Relaxed point defects in CaGa2O4 (P21/c)

Each is one defect in a periodic cell, named by the atoms that it adds and removes. Nearby atoms may have rearranged, and its site needn't be the most stable one. Unless it was free, the lattice is the bulk crystal's, which may come from another functional.

Pd in place of one Ga atom (Ca16Ga31O64Pd, charge +1), loosely relaxed in r2SCAN:
112
Lattice="7.9671 -8.8066 -0.0108 -7.9671 -8.8066 0.0108 -7.0845 0 -10.54" pbc="T T T"
O -3.142 -9.714 -10.411
O -5.224 -8.098 -10.289
O -5.02 -14.006 -10.095
O -11.234 -10.243 -10.004
O -13.423 -8.165 -10.016
O -5.056 -5.251 -10.049
O -5.857 -11.078 -9.911
O -6.083 -2.28 -9.789
Ga -1.466 -9.532 -9.456
Ga -4.788 -9.71 -9.424
Ga -9.607 -9.625 -9.363
Ga -12.862 -9.774 -9.289
Ca -7.133 -6.847 -9.253
Ca -7.148 -15.645 -9.159
Ga -9.096 -3.88 -9.209
Ga -5.793 -12.707 -9.055
Ga -9.105 -12.646 -9.149
Ca -11.531 -6.772 -8.97
Ca -3.512 -6.717 -8.954
Ga -5.817 -3.921 -9.044
O -7.472 -13.34 -8.608
O -7.502 -4.594 -8.614
O -1.447 -7.972 -8.461
O -1.358 -11.014 -8.397
O -9.461 -8.017 -8.444
O -2.307 -13.764 -8.316
O -9.166 -11.018 -8.23
O -2.286 -4.945 -8.241
O -4.357 -9.348 -7.68
O -12.346 -9.367 -7.558
O -5.511 -15.45 -7.491
O -5.505 -6.699 -7.542
O -5.146 -12.421 -7.321
O -5.15 -3.648 -7.323
O -7.181 -9.137 -7.05
O 0.805 -9.086 -7.099
Ca -3.143 -11.11 -6.759
Ca -3.143 -2.304 -6.755
Ca 0.533 -11.361 -6.672
Ga -8.821 -8.32 -6.711
Ga -0.827 -8.3 -6.719
Ga -1.754 -14.166 -6.586
Ca -7.409 -11.417 -6.628
Ga -5.567 -8.342 -6.65
Ga 2.42 -8.306 -6.634
Ga -1.782 -5.367 -6.507
Ga -5.028 -14.04 -6.398
Ga -5.059 -5.279 -6.429
O -8.526 -6.636 -6.031
O -0.57 -6.638 -5.982
O -3.371 -14.636 -5.851
O -1.26 -12.546 -5.793
O -3.414 -5.842 -5.803
O -1.253 -3.746 -5.753
O -1.779 -9.51 -5.719
O -9.858 -9.413 -5.636
O -5.883 -13.867 -4.754
O -5.435 -8.115 -4.833
O 2.607 -8.099 -4.821
O -5.937 -5.048 -4.821
O -3.763 -11.741 -4.651
O 1.404 -10.986 -4.571
O -3.728 -2.862 -4.573
O -6.614 -10.987 -4.442
Ga -2.103 -12.388 -4.143
Ga -2.09 -3.601 -4.121
Ga -5.386 -3.472 -4.006
Ga -5.385 -12.262 -3.938
Ga -1.594 -9.337 -3.902
Ca 0.344 -6.312 -3.862
Ca -7.682 -6.239 -3.902
Ca -3.933 -15.289 -3.765
Ga -9.655 -9.349 -3.828
Ga -6.394 -9.28 -3.779
Ga 1.667 -9.322 -3.82
Ca -4.035 -6.499 -3.686
O 0.02 -8.571 -3.427
O -8.074 -8.505 -3.389
O -1.929 -14 -3.213
O -1.951 -5.209 -3.214
O -1.615 -10.993 -3.026
O -1.576 -2.198 -2.999
O -2.78 -8.3 -2.948
O 5.01 -8.392 -2.689
O -6.001 -6.622 -2.269
O -4.789 -4.025 -2.321
O -4.799 -12.725 -2.229
O 2.31 -6.779 -2.231
O 2.276 -9.817 -2.123
O -5.718 -9.606 -2.057
O 0.407 -12.899 -1.95
O 0.473 -4.396 -1.97
Ca 4.407 -11.051 -1.724
Ca -3.567 -10.877 -1.572
Ga -1.252 -13.598 -1.506
Ga -1.247 -4.925 -1.513
Ga 1.92 -13.793 -1.376
Ca 0.111 -10.637 -1.413
Ca 0.16 -2.01 -1.386
Ga 2.087 -5.119 -1.336
Pd 3.194 -8.253 -1.213
Ga -2.249 -7.864 -1.225
Ga 6.001 -7.733 -1.192
Ga -5.529 -7.998 -1.133
O -0.78 -15.229 -0.799
O -1.067 -6.555 -0.725
O -3.882 -7.361 -0.564
O 4.445 -6.89 -0.497
O -2.034 -3.6 -0.49
O -2.125 -12.409 -0.426
O -1.607 -9.415 -0.426
O 6.641 -9.282 -0.415

Pd in place of one Ga atom (Ca16Ga31O64Pd, charge +3), loosely relaxed in r2SCAN:
112
Lattice="7.9671 -8.8066 -0.0108 -7.9671 -8.8066 0.0108 -7.0845 0 -10.54" pbc="T T T"
O -11.407 -9.791 -10.282
O -5.106 -14.115 -10.09
O -5.404 -8.254 -10.074
O -13.517 -8.219 -10.055
O -3.262 -10.387 -10.012
O -5.012 -5.273 -10.009
O -6.139 -11.113 -9.822
O -6.047 -2.329 -9.657
Ga -9.699 -9.53 -9.486
Ga -1.651 -9.677 -9.429
Ga -4.889 -9.867 -9.317
Ga -9.158 -12.711 -9.207
Ga -12.951 -9.742 -9.153
Ca -7.112 -6.986 -9.175
Ga -8.994 -3.873 -9.182
Ca -7.204 -15.701 -9.12
Ga -5.857 -12.772 -9.088
Ca -3.518 -6.834 -9.014
Ca -11.484 -6.65 -8.988
Ga -5.809 -4.007 -8.948
O -7.54 -13.378 -8.584
O -7.484 -4.721 -8.559
O -1.503 -8.065 -8.526
O -9.505 -7.969 -8.506
O -9.413 -11.015 -8.43
O -1.1 -11.039 -8.306
O -2.307 -5.029 -8.296
O -2.354 -13.622 -8.248
O -4.365 -9.415 -7.592
O -12.296 -9.306 -7.488
O -5.385 -6.646 -7.512
O -5.227 -12.312 -7.379
O -5.122 -3.64 -7.259
O -5.168 -15.256 -7.208
O -7.169 -8.91 -7.246
O 0.909 -8.921 -7.228
Ca -7.527 -11.246 -6.967
Ca -3.074 -11.165 -6.934
Ga -8.862 -8.293 -6.779
Ga -0.819 -8.34 -6.814
Ca 0.669 -11.27 -6.674
Ga -5.507 -8.305 -6.668
Ca -3.147 -2.327 -6.685
Ga -1.73 -14.022 -6.571
Ga 2.477 -8.175 -6.573
Ga -1.702 -5.347 -6.564
Ga -4.953 -5.275 -6.363
Ga -5.073 -13.701 -6.191
O -0.528 -6.677 -6.086
O -8.872 -6.678 -5.912
O -1.706 -9.582 -5.792
O -1.162 -3.706 -5.849
O -0.979 -12.552 -5.723
O -9.605 -9.609 -5.741
O -3.287 -5.674 -5.692
O -3.322 -13.6 -5.448
O -6.338 -10.677 -4.92
O -5.256 -8.014 -4.875
O -4.969 -11.095 -4.791
O -5.854 -5.099 -4.753
O 2.474 -7.989 -4.744
O -6.052 -13.665 -4.564
O 1.54 -11.029 -4.539
O -3.623 -2.857 -4.46
Ga -2.024 -12.668 -4.211
Ga -1.938 -3.585 -4.167
Ga -1.637 -9.415 -3.972
Ga -9.502 -9.36 -3.918
Ca 0.315 -6.529 -3.932
Ca -7.675 -6.229 -3.925
Ga -5.274 -3.532 -3.95
Ga 1.73 -9.386 -3.777
Ga -6.218 -8.99 -3.708
Ca -4.004 -15.24 -3.569
Ca -3.921 -6.424 -3.629
O -7.934 -8.481 -3.497
Pd -5.897 -12.065 -3.388
O -2.008 -11.121 -3.264
O 0.002 -8.836 -3.329
O -1.875 -14.15 -3.152
O -1.689 -5.187 -3.249
O -1.357 -2.204 -3.053
O -2.711 -8.277 -2.991
O 5.222 -8.311 -3.026
O 1.944 -6.72 -2.253
O -4.709 -4.172 -2.269
O -4.579 -13.002 -2.24
O -5.717 -10.05 -2.244
O -5.892 -6.965 -2.228
O 2.405 -9.733 -2.069
O 0.459 -13.142 -1.976
O 0.719 -4.066 -1.947
Ca -3.518 -10.994 -1.556
Ca 4.473 -11.015 -1.641
Ga -1.045 -4.859 -1.555
Ga 2.006 -14.024 -1.397
Ga -1.203 -13.782 -1.448
Ca 0.093 -10.77 -1.406
Ga 5.744 -7.855 -1.295
Ga -2.095 -7.803 -1.297
Ga 2.113 -5.178 -1.264
Ga 2.518 -8.12 -1.171
Ca 0.046 -1.858 -1.172
Ga -5.238 -8.221 -0.947
O -0.839 -6.528 -0.824
O -1.036 -15.409 -0.657
O 4.098 -7.262 -0.697
O -3.717 -7.202 -0.599
O -2.054 -12.46 -0.49
O -1.647 -9.45 -0.531
O 6.236 -9.465 -0.533
O -1.827 -3.603 -0.471

Pd in place of one Ga atom (Ca16Ga31O64Pd, charge -3), loosely relaxed in r2SCAN:
112
Lattice="7.9671 -8.8066 -0.0108 -7.9671 -8.8066 0.0108 -7.0845 0 -10.54" pbc="T T T"
O -4.854 -13.973 -10.111
O -3.329 -10.228 -10.073
O -13.42 -8.191 -10.067
O -5.53 -8.222 -10.07
O -5.175 -5.298 -10.022
O -11.22 -10.379 -9.879
O -6.093 -11.123 -9.787
O -6.075 -2.237 -9.838
Ga -9.577 -9.652 -9.415
Ga -1.697 -9.649 -9.426
Ga -12.854 -9.775 -9.265
Ga -4.94 -9.796 -9.285
Ga -8.98 -12.671 -9.184
Ca -7.174 -6.829 -9.179
Ga -9.166 -3.893 -9.153
Ca -7.225 -15.797 -9.135
Ga -5.77 -12.783 -9.061
Ga -5.869 -3.886 -9.074
Ca -3.581 -6.739 -9.03
Ca -11.527 -6.82 -8.881
O -7.425 -13.501 -8.631
O -9.45 -8.068 -8.451
O -1.549 -8.041 -8.492
O -7.528 -4.524 -8.549
O -2.24 -4.968 -8.354
O -2.264 -13.884 -8.261
O -1.325 -11.052 -8.284
O -9.054 -11.037 -8.281
O -4.348 -9.288 -7.591
O -5.541 -15.428 -7.513
O -12.317 -9.283 -7.54
O -5.495 -6.608 -7.539
O -5.062 -12.474 -7.369
O -5.079 -3.595 -7.396
O 0.822 -9.043 -7.283
O -7.091 -9.064 -7.191
Ca -3.059 -2.277 -6.867
Ga -8.743 -8.355 -6.752
Ga -0.83 -8.34 -6.786
Ca -7.309 -11.359 -6.586
Ca 0.333 -11.317 -6.6
Ca -3.203 -11.018 -6.629
Ga 2.382 -8.263 -6.627
Ga -5.541 -8.237 -6.624
Ga -1.736 -5.358 -6.608
Ga -1.781 -14.237 -6.495
Ga -5.002 -5.192 -6.461
Ga -4.977 -14.063 -6.352
O -0.557 -6.667 -6.098
O -8.463 -6.677 -6.046
O -3.378 -14.92 -5.887
O -3.359 -5.86 -5.909
O -1.181 -3.773 -5.824
O -1.407 -12.588 -5.733
O -1.547 -9.641 -5.746
O -9.623 -9.55 -5.673
O 2.314 -8.024 -4.808
O -5.525 -7.856 -4.831
O -5.868 -4.996 -4.835
O -3.656 -2.982 -4.769
O -5.785 -13.893 -4.719
O 1.464 -10.959 -4.62
O -6.618 -10.948 -4.548
Pd -4.721 -12.059 -4.415
O -3.943 -10.169 -4.396
Ga -1.985 -3.537 -4.171
Ga -2.388 -12.565 -4.078
Ga -5.302 -3.405 -4.058
Ca 0.391 -6.375 -3.984
Ga -1.969 -9.494 -3.915
Ga -5.84 -9.449 -3.864
Ga -9.368 -9.296 -3.862
Ca -7.485 -6.46 -3.93
Ga 1.481 -9.323 -3.785
Ca -3.951 -6.351 -3.755
Ca -4.045 -15.123 -3.569
O -0.201 -8.736 -3.357
O -7.745 -8.674 -3.273
O -1.77 -14.146 -3.235
O -1.815 -5.132 -3.23
O -1.713 -11.14 -3.02
O 5.287 -8.257 -3.011
O -2.771 -8.089 -2.977
O -1.589 -2.162 -3.016
O -4.718 -3.88 -2.354
O 1.865 -6.673 -2.224
O -5.797 -6.574 -2.23
O 2.29 -9.661 -2.118
O -5.51 -9.627 -1.99
O -4.344 -13.207 -1.871
O 0.476 -13.011 -1.888
O 0.478 -4.071 -1.735
Ca 4.449 -10.86 -1.608
Ga -1.21 -13.716 -1.526
Ca -3.647 -11.124 -1.544
Ga -1.189 -4.816 -1.481
Ca 0.245 -1.754 -1.525
Ga 2.079 -13.731 -1.377
Ca -0.026 -10.765 -1.395
Ga -2.172 -7.816 -1.261
Ga 5.744 -7.842 -1.268
Ga 2.036 -5.006 -1.333
Ga 2.417 -8.069 -1.166
Ga -5.386 -8.002 -1.131
O -1.08 -15.34 -0.659
O -1.026 -6.485 -0.724
O 4.071 -7.454 -0.59
O -1.632 -9.417 -0.487
O 6.329 -9.439 -0.477
O -1.868 -12.361 -0.446
O -3.778 -7.464 -0.412
O -2.217 -3.694 -0.433

Pd in place of one Ga atom (Ca16Ga31O64Pd, charge -2, atomic moments summing to 0.9 μB), loosely relaxed in r2SCAN:
112
Lattice="7.9671 -8.8066 -0.0108 -7.9671 -8.8066 0.0108 -7.0845 0 -10.54" pbc="T T T"
O -4.741 -13.891 -10.184
O -11.255 -10.269 -10.211
O -13.496 -8.205 -10.208
O -4.912 -5.135 -10.064
O -3.251 -10.282 -9.951
O -5.5 -8.276 -10.024
O -6.112 -2.274 -9.84
O -6.045 -11.231 -9.688
Ga -12.866 -9.772 -9.407
Ga -1.617 -9.656 -9.359
Ga -9.699 -9.624 -9.446
Ga -9.08 -12.663 -9.184
Ga -4.904 -9.882 -9.248
Ca -7.25 -6.984 -9.21
Ga -9.125 -3.919 -9.166
Ga -5.871 -3.921 -9.075
Ca -7.151 -15.84 -9.024
Ca -11.532 -6.825 -8.976
Ga -5.71 -12.969 -8.905
Ca -3.551 -6.766 -8.935
O -7.507 -4.713 -8.767
O -7.514 -13.423 -8.607
O -9.399 -8.024 -8.515
O -1.516 -8.049 -8.436
O -1.156 -11.085 -8.273
O -9.208 -11.01 -8.311
O -2.303 -4.949 -8.286
O -2.303 -13.809 -8.222
O -5.426 -14.905 -7.894
O -12.01 -9.263 -7.899
O -4.331 -9.319 -7.554
O -5.544 -6.619 -7.548
O 0.935 -8.965 -7.351
O -5.228 -3.587 -7.345
O -5.107 -12.299 -7.216
O -7.146 -9.082 -7.123
Ca -7.364 -11.397 -6.764
Ca -3.085 -11.107 -6.761
Ga -8.811 -8.345 -6.771
Ga -0.682 -8.323 -6.761
Ca -3.154 -2.251 -6.843
Ga -5.555 -8.267 -6.669
Ca 0.574 -11.15 -6.613
Ga -1.757 -5.351 -6.557
Ga -1.754 -14.171 -6.499
Ga -5.003 -14.025 -6.388
Ga -5.056 -5.21 -6.446
Pd 2.911 -8.552 -6.301
O -8.552 -6.689 -6.002
O -0.599 -6.658 -6.001
O -3.409 -5.854 -5.892
O -1.187 -3.758 -5.78
O -3.364 -14.484 -5.659
O -1.157 -12.581 -5.725
O -1.509 -9.603 -5.704
O -9.738 -9.503 -5.697
O -5.398 -8.025 -4.86
O -5.911 -13.784 -4.783
O -5.908 -5.008 -4.816
O -3.699 -2.971 -4.761
O -3.661 -11.605 -4.576
O -6.538 -10.932 -4.58
O 2.271 -7.757 -4.515
O 1.4 -10.933 -4.438
Ga -2.053 -3.557 -4.153
Ga -2.045 -12.416 -4.105
Ga -5.329 -12.2 -4.036
Ga -5.329 -3.412 -4.043
Ga -1.51 -9.394 -3.878
Ga -9.563 -9.292 -3.891
Ga -6.292 -9.27 -3.854
Ca 0.423 -6.386 -3.925
Ca -7.634 -6.247 -3.89
Ca -3.952 -6.476 -3.764
Ga 1.677 -9.267 -3.706
Ca -4.045 -15.224 -3.605
O -7.94 -8.542 -3.405
O -1.916 -14.014 -3.162
O -0.001 -8.615 -3.185
O -1.923 -5.167 -3.223
O -1.512 -11.035 -2.991
O -2.761 -8.327 -3.016
O -1.617 -2.146 -3.029
O 5.218 -8.233 -2.941
O -4.805 -12.693 -2.31
O -5.871 -6.57 -2.315
O -4.75 -3.851 -2.345
O -5.603 -9.598 -2.153
O 1.989 -6.552 -2.131
O 2.391 -9.616 -1.998
O 0.43 -13.029 -1.917
O 0.375 -4.089 -1.8
Ca -3.511 -10.887 -1.694
Ca 4.422 -10.887 -1.526
Ga -1.274 -4.874 -1.489
Ga -1.223 -13.716 -1.446
Ga 2.062 -13.731 -1.408
Ca 0.127 -1.806 -1.403
Ca 0.123 -10.75 -1.276
Ga -2.166 -7.877 -1.303
Ga 1.972 -4.887 -1.326
Ga -5.43 -7.992 -1.213
Ga 5.753 -7.837 -1.2
Ga 2.469 -7.997 -1.086
O -1.004 -6.552 -0.8
O -1.026 -15.358 -0.659
O -3.798 -7.415 -0.579
O -2.081 -12.426 -0.465
O 6.313 -9.454 -0.465
O -1.597 -9.432 -0.466
O 4.116 -7.375 -0.507
O -2.212 -3.696 -0.438

Pd in place of one Ga atom (Ca16Ga31O64Pd, atomic moments summing to 0.9 μB), loosely relaxed in r2SCAN:
112
Lattice="7.9671 -8.8066 -0.0108 -7.9671 -8.8066 0.0108 -7.0845 0 -10.54" pbc="T T T"
O -3.278 -9.714 -10.361
O -4.931 -13.974 -10.101
O -5.043 -5.199 -10.058
O -11.231 -10.283 -9.957
O -13.426 -8.177 -10.033
O -5.447 -8.087 -10.017
O -5.948 -11.1 -9.832
O -6.105 -2.252 -9.777
Ga -1.599 -9.541 -9.469
Ga -9.594 -9.637 -9.366
Ga -12.86 -9.773 -9.276
Ga -4.906 -9.697 -9.342
Ga -9.081 -12.675 -9.161
Ca -7.171 -6.856 -9.191
Ga -9.131 -3.874 -9.201
Ca -7.201 -15.732 -9.147
Ga -5.795 -12.75 -9.045
Ca -11.53 -6.77 -8.955
Ca -3.573 -6.716 -9.031
Ga -5.833 -3.905 -9.048
O -7.47 -13.434 -8.654
O -7.521 -4.556 -8.603
O -1.492 -7.979 -8.477
O -1.383 -11.007 -8.392
O -9.455 -8.029 -8.444
O -2.315 -13.767 -8.275
O -9.114 -11.037 -8.258
O -2.302 -4.938 -8.257
O -4.336 -9.4 -7.609
O -5.514 -15.461 -7.501
O -12.346 -9.362 -7.543
O -5.481 -6.657 -7.504
O -5.163 -12.452 -7.307
O -5.153 -3.625 -7.33
O 0.789 -9.069 -7.162
O -7.121 -9.091 -7.089
Ca -3.147 -11.156 -6.762
Ca -3.111 -2.318 -6.796
Ca 0.518 -11.356 -6.708
Ga -8.772 -8.327 -6.727
Ga -0.857 -8.32 -6.741
Ca -7.396 -11.365 -6.621
Ga -5.505 -8.314 -6.646
Ga 2.398 -8.311 -6.632
Ga -1.762 -14.182 -6.547
Ga -1.76 -5.366 -6.535
Ga -5.035 -14.067 -6.386
Ga -5.029 -5.242 -6.412
O -8.52 -6.65 -6.019
O -0.571 -6.658 -6.017
O -3.381 -14.674 -5.827
O -1.238 -12.566 -5.774
O -3.382 -5.793 -5.784
O -1.205 -3.764 -5.761
O -9.704 -9.524 -5.688
O -1.777 -9.539 -5.724
O -5.895 -13.869 -4.756
O -5.332 -8.106 -4.832
O 2.564 -8.092 -4.822
O -5.914 -5.036 -4.801
O -3.733 -11.773 -4.652
O 1.423 -10.97 -4.628
O -3.702 -2.872 -4.632
O -6.542 -10.981 -4.47
Ga -2.075 -12.394 -4.12
Ga -2.067 -3.592 -4.137
Ga -5.361 -3.435 -4.028
Ga -5.357 -12.282 -3.943
Ga -9.515 -9.351 -3.878
Ga -1.616 -9.338 -3.907
Ca -7.652 -6.258 -3.882
Ca 0.338 -6.311 -3.872
Ga -6.264 -9.295 -3.79
Ga 1.627 -9.322 -3.816
Ca -3.955 -15.322 -3.705
Ca -4 -6.463 -3.691
O -0.014 -8.549 -3.472
O -7.924 -8.538 -3.428
O -1.901 -14.003 -3.202
O -1.931 -5.197 -3.215
O -1.611 -10.984 -3.017
O -1.537 -2.201 -3.02
O -2.781 -8.28 -2.947
O 5.214 -8.339 -2.892
O 2.176 -6.727 -2.269
O -5.943 -6.595 -2.258
O -4.759 -3.949 -2.333
O -4.798 -12.721 -2.227
O 2.176 -9.841 -2.123
O -5.638 -9.609 -2.046
O 0.43 -12.934 -1.922
O 0.446 -4.294 -1.911
Ca 4.428 -10.921 -1.726
Ga -1.224 -13.651 -1.485
Ca -3.553 -10.897 -1.542
Ga -1.259 -4.891 -1.501
Ga 1.993 -13.754 -1.377
Ca 0.09 -10.679 -1.354
Ca 0.158 -1.946 -1.386
Ga 2.047 -5.097 -1.347
Pd 3.017 -8.223 -1.187
Ga -2.231 -7.849 -1.226
Ga 5.896 -7.746 -1.248
Ga -5.497 -7.989 -1.133
O -0.82 -15.301 -0.792
O -1.072 -6.528 -0.712
O 4.369 -6.864 -0.59
O 6.476 -9.335 -0.466
O -3.86 -7.378 -0.527
O -2.113 -3.606 -0.478
O -2.089 -12.424 -0.436
O -1.641 -9.429 -0.448

Pd in place of one Ga atom (Ca16Ga31O64Pd, charge +2, atomic moments summing to 0.9 μB), loosely relaxed in r2SCAN:
112
Lattice="7.9671 -8.8066 -0.0108 -7.9671 -8.8066 0.0108 -7.0845 0 -10.54" pbc="T T T"
O -3.158 -9.711 -10.417
O -5.23 -8.092 -10.29
O -5.023 -14.007 -10.086
O -11.235 -10.142 -10.058
O -13.453 -8.159 -10.018
O -5.039 -5.259 -10.042
O -5.855 -11.074 -9.924
O -6.043 -2.297 -9.807
Ga -1.476 -9.523 -9.461
Ga -4.794 -9.714 -9.414
Ga -9.59 -9.608 -9.366
Ga -12.877 -9.759 -9.29
Ga -9.113 -12.653 -9.159
Ca -7.189 -6.835 -9.211
Ga -9.096 -3.866 -9.205
Ca -7.159 -15.618 -9.149
Ga -5.785 -12.696 -9.052
Ga -5.805 -3.929 -9.031
Ca -11.538 -6.77 -8.948
Ca -3.519 -6.741 -8.898
O -7.473 -13.312 -8.606
O -7.499 -4.576 -8.605
O -1.432 -7.974 -8.457
O -1.371 -11.003 -8.399
O -9.447 -8.003 -8.448
O -2.296 -13.771 -8.326
O -2.277 -4.969 -8.256
O -9.215 -11.023 -8.246
O -4.349 -9.318 -7.683
O -12.328 -9.354 -7.573
O -5.517 -15.436 -7.493
O -5.529 -6.695 -7.536
O -5.143 -12.403 -7.32
O -5.144 -3.646 -7.312
O -7.189 -9.143 -7.069
O 0.827 -9.098 -7.084
Ca 0.53 -11.366 -6.659
Ca -3.145 -11.096 -6.749
Ga -8.822 -8.315 -6.71
Ga -0.806 -8.306 -6.722
Ca -3.151 -2.299 -6.74
Ga -1.748 -14.162 -6.593
Ca -7.427 -11.421 -6.635
Ga -5.583 -8.343 -6.648
Ga 2.435 -8.292 -6.649
Ga -1.78 -5.376 -6.515
Ga -5.026 -14.025 -6.404
Ga -5.063 -5.28 -6.423
O -8.52 -6.633 -6.032
O -0.563 -6.641 -5.987
O -3.37 -14.639 -5.872
O -1.263 -12.544 -5.794
O -3.415 -5.866 -5.826
O -1.267 -3.753 -5.758
O -1.753 -9.514 -5.713
O -9.854 -9.415 -5.641
O -5.877 -13.868 -4.755
O -5.472 -8.115 -4.831
O 2.628 -8.092 -4.833
O -5.923 -5.049 -4.807
O -3.764 -11.734 -4.638
O -3.73 -2.848 -4.558
O 1.4 -10.987 -4.537
O -6.633 -10.992 -4.444
Ga -2.103 -12.389 -4.145
Ga -2.094 -3.605 -4.122
Ga -5.379 -3.474 -3.993
Ga -5.391 -12.258 -3.944
Ga -1.58 -9.342 -3.901
Ga 1.674 -9.306 -3.858
Ca 0.328 -6.287 -3.879
Ca -7.672 -6.236 -3.904
Ca -3.923 -15.277 -3.795
Ga -9.659 -9.361 -3.837
Ga -6.419 -9.288 -3.776
Ca -4.035 -6.524 -3.712
O 0.037 -8.566 -3.412
O -8.099 -8.498 -3.35
O -1.934 -14.005 -3.216
O -1.969 -5.215 -3.215
O -1.604 -10.996 -3.027
O -1.569 -2.204 -3.004
O -2.765 -8.304 -2.947
O 4.998 -8.394 -2.692
O -5.974 -6.616 -2.259
O -4.802 -3.989 -2.292
O -4.814 -12.726 -2.228
O 2.339 -6.765 -2.214
O 2.291 -9.75 -2.128
O -5.729 -9.612 -2.063
O 0.459 -4.415 -1.988
O 0.401 -12.911 -1.949
Ca 4.445 -11.06 -1.704
Ca -3.564 -10.875 -1.608
Ga -1.261 -13.6 -1.512
Ga -1.262 -4.932 -1.515
Ga 1.921 -13.786 -1.365
Ca 0.11 -10.657 -1.419
Ca 0.169 -2.035 -1.393
Ga 2.064 -5.094 -1.323
Pd 3.176 -8.236 -1.198
Ga -2.23 -7.878 -1.228
Ga 6.073 -7.778 -1.247
Ga -5.553 -8.012 -1.131
O -0.787 -15.233 -0.803
O -1.078 -6.555 -0.713
O -3.883 -7.43 -0.539
O -2.023 -3.601 -0.488
O -2.15 -12.419 -0.435
O -1.583 -9.423 -0.427
O 6.632 -9.327 -0.429
O 4.484 -7.01 -0.449

Ag in place of one Ca atom (AgCa15Ga32O64, charge -1), relaxed in r2SCAN:
112
Lattice="7.9671 -8.8066 -0.0108 -7.9671 -8.8066 0.0108 -7.0845 0 -10.54" pbc="T T T"
O -4.815 -13.848 -10.117
O -13.381 -8.174 -10.082
O -5.459 -8.192 -10.077
O -4.932 -5.159 -10.105
O -11.235 -10.263 -10.007
O -3.261 -10.283 -9.987
O -6.089 -11.075 -9.792
O -6.081 -2.271 -9.815
Ga -1.616 -9.655 -9.394
Ga -9.612 -9.62 -9.4
Ga -12.868 -9.762 -9.301
Ga -4.887 -9.789 -9.298
Ag -7.261 -15.671 -9.177
Ca -7.215 -6.954 -9.167
Ga -9.092 -3.901 -9.165
Ga -9.055 -12.665 -9.139
Ga -5.828 -3.929 -9.077
Ga -5.789 -12.74 -9.042
Ca -11.561 -6.727 -9.018
Ca -3.528 -6.736 -8.982
O -7.478 -4.675 -8.692
O -7.458 -13.282 -8.464
O -9.473 -8.012 -8.473
O -1.621 -8.086 -8.426
O -1.141 -11.066 -8.29
O -9.162 -11.005 -8.269
O -2.293 -4.931 -8.253
O -2.282 -13.792 -8.241
O -12.343 -9.372 -7.567
O -4.394 -9.383 -7.559
O -5.432 -15.434 -7.51
O -5.495 -6.647 -7.536
O -5.078 -12.424 -7.329
O -5.173 -3.631 -7.347
O -7.16 -9.057 -7.142
O 0.829 -9.125 -7.016
Ca -3.089 -11.118 -6.821
Ga -0.808 -8.324 -6.775
Ca -3.117 -2.337 -6.842
Ca -7.38 -11.387 -6.708
Ga -8.82 -8.339 -6.745
Ga 2.418 -8.27 -6.674
Ca 0.568 -11.359 -6.631
Ga -5.553 -8.292 -6.645
Ga -1.753 -14.184 -6.511
Ga -1.738 -5.374 -6.537
Ga -5.005 -14.034 -6.402
Ga -5.032 -5.242 -6.425
O -8.541 -6.685 -5.992
O -0.6 -6.687 -5.971
O -3.369 -14.605 -5.755
O -3.386 -5.83 -5.831
O -1.175 -3.779 -5.751
O -1.177 -12.589 -5.739
O -1.712 -9.553 -5.717
O -9.732 -9.539 -5.704
O -5.905 -13.826 -4.789
O -5.38 -8.05 -4.837
O 2.607 -8.053 -4.846
O -5.924 -5.029 -4.812
O -3.696 -11.708 -4.689
O -3.702 -2.955 -4.73
O -6.521 -10.947 -4.552
O 1.44 -10.956 -4.504
Ga -2.063 -12.37 -4.126
Ga -2.062 -3.576 -4.139
Ga -5.327 -12.234 -4.025
Ga -5.329 -3.447 -4.026
Ga -9.541 -9.337 -3.897
Ga -1.537 -9.332 -3.918
Ca -7.667 -6.282 -3.857
Ca 0.32 -6.281 -3.897
Ga -6.265 -9.289 -3.814
Ga 1.719 -9.28 -3.815
Ca -3.98 -15.289 -3.691
Ca -3.975 -6.475 -3.722
O -7.926 -8.577 -3.408
O 0.062 -8.564 -3.386
O -1.933 -13.971 -3.197
O -1.919 -5.184 -3.205
O -1.577 -10.973 -3.009
O -2.717 -8.26 -2.991
O 5.224 -8.277 -2.974
O -1.596 -2.179 -3.02
O -4.789 -12.661 -2.294
O -5.92 -6.562 -2.27
O 2.036 -6.57 -2.26
O -4.766 -3.875 -2.317
O -5.589 -9.591 -2.093
O 2.386 -9.581 -2.081
O 0.413 -12.951 -1.873
O 0.397 -4.144 -1.866
Ca -3.526 -10.877 -1.567
Ca 4.43 -10.883 -1.56
Ga -1.245 -13.687 -1.475
Ga -1.26 -4.879 -1.478
Ga 2.015 -13.728 -1.376
Ca 0.136 -10.67 -1.378
Ga 2 -4.924 -1.374
Ca 0.122 -1.852 -1.386
Ga -2.184 -7.837 -1.266
Ga -5.464 -7.975 -1.166
Ga 2.512 -7.974 -1.151
Ga 5.784 -7.85 -1.246
O -0.947 -15.377 -0.871
O -0.984 -6.546 -0.763
O -3.815 -7.344 -0.588
O 4.15 -7.338 -0.565
O 6.303 -9.472 -0.499
O -1.621 -9.423 -0.47
O -2.102 -12.457 -0.417
O -2.155 -3.668 -0.437
